Relaxed crystal structures

MnFeGa2 (Fm-3m), no spin, relaxed in r2SCAN:
{"group": "Fm-3m", "cell": {"a": 5.748}, "sites": [["Mn", "4a", 0, 0, 0], ["Fe", "4b", 0.5, 0.5, 0.5], ["Ga", "8c", 0.25, 0.25, 0.25]]}

MnO(SeO4) (C2/c), relaxed in r2SCAN:
{"group": "C2/c", "cell": {"a": 6.431, "b": 8.347, "c": 6.811, "beta": 113.65}, "sites": [["Mn", "4a", 0, 0, 0], ["Se", "4e", 0, 0.3174, 0.25], ["O", "4e", 0, 0.9375, 0.25], ["O", "8f", 0.1167, 0.2097, 0.1172], ["O", "8f", 0.19, 0.4331, 0.4315]]}
